Relaxed crystal structures

Ce2CuGe (Pmn21), relaxed in r2SCAN:
{"group": "Pmn2_1", "cell": {"a": 4.194, "b": 7.807, "c": 6.075}, "sites": [["Ce", "2a", 0, 0.0579, 0], ["Ce", "2a", 0, 0.5911, 0.2313], ["Cu", "2a", 0, 0.222, 0.4621], ["Ge", "2a", 0, 0.7028, 0.7316]]}

YNiGe2 (Cmcm), relaxed in PBEsol:
{"group": "Cmcm", "cell": {"a": 4.049, "b": 16.49, "c": 4.134}, "sites": [["Y", "4c", 0, 0.108, 0.25], ["Ni", "4c", 0, 0.3211, 0.25], ["Ge", "4c", 0, 0.4587, 0.25], ["Ge", "4c", 0, 0.7486, 0.25]]}

Y2NiGe4 (Amm2), no spin, relaxed in r2SCAN:
{"group": "Amm2", "cell": {"a": 4.022, "b": 4.078, "c": 16.454}, "sites": [["Y", "2a", 0, 0, 0.1081], ["Y", "2b", 0.5, 0, 0.8946], ["Ni", "2a", 0, 0, 0.3142], ["Ge", "2a", 0, 0, 0.4544], ["Ge", "2b", 0.5, 0, 0.5481], ["Ge", "2a", 0, 0, 0.7421], ["Ge", "2b", 0.5, 0, 0.2432]]}
